Relaxed point defects in CoNi7Si8 (P-1)

Each is one defect in a periodic cell, named by the atoms that it adds and removes. Nearby atoms may have rearranged, and its site needn't be the most stable one. Unless it was free, the lattice is the bulk crystal's, which may come from another functional.

Sn in place of one Si atom (Co4Ni28Si31Sn), relaxed in r2SCAN:
64
Lattice="-4.1197 3.7971 6.6089 8.2423 -7.5958 -0.0011 2.8057 11.3331 6.6082" pbc="T T T"
Si 6.454 -4.754 2.493
Si 6.864 -1.526 2.476
Sn 2.3 -0.811 2.473
Ni 4.735 -0.712 2.507
Co -0.756 0.748 2.47
Si 2.739 2.253 2.501
Ni 0.483 3.072 2.48
Ni 7.122 -3.13 4.117
Si 4.905 -2.337 4.117
Ni 8.354 -0.779 4.131
Si 5.275 0.946 4.12
Si 0.735 1.504 4.142
Co 4.237 3.025 4.141
Si 1.127 4.668 4.127
Ni 3.018 0.755 4.252
Si 6.8 -1.507 5.732
Ni 4.615 -0.695 5.75
Si 10.23 2.199 5.715
Ni 3.354 -3.055 5.754
Si 2.37 -0.939 5.783
Ni -0.763 0.741 5.831
Ni 6.837 0.731 5.794
Si 2.694 2.299 5.812
Si -1.772 2.871 5.77
Si 5.788 2.862 5.776
Ni 8.041 3.045 5.787
Ni 0.479 3.095 5.795
Ni 2.716 4.532 5.785
Si 6.101 5.989 5.826
Si 1.692 6.649 5.775
Ni 3.938 6.85 5.761
Ni -1.094 4.57 7.319
Ni 3.451 10.584 7.278
Ni 2.99 0.663 7.435
Si 5.234 0.876 7.434
Si 0.794 1.511 7.449
Ni 4.232 3.024 7.443
Si 8.729 4.642 7.445
Si 1.154 4.697 7.446
Si -3.363 5.314 7.421
Ni 0.105 6.835 7.422
Ni 7.69 6.778 7.406
Ni 2.291 8.234 7.436
Si 4.531 8.406 7.404
Si 0.113 9.091 7.443
Ni 6.463 4.438 7.457
Si 4.226 5.281 7.46
Si 5.82 2.839 9.086
Co 2.716 4.534 9.079
Si 6.201 6.009 9.107
Si 1.671 6.621 9.102
Ni 3.934 6.856 9.088
Ni 6.18 8.22 9.063
Ni -1.416 8.306 9.072
Si 2.035 9.855 9.084
Ni -0.175 10.656 9.105
Ni 6.461 4.426 10.719
Si 4.205 5.269 10.714
Ni 2.307 8.244 10.726
Si 0.109 9.048 10.728
Si 0.491 12.276 10.728
Co 7.702 6.763 10.763
Si 4.551 8.397 10.762
Ni 3.461 10.582 10.899
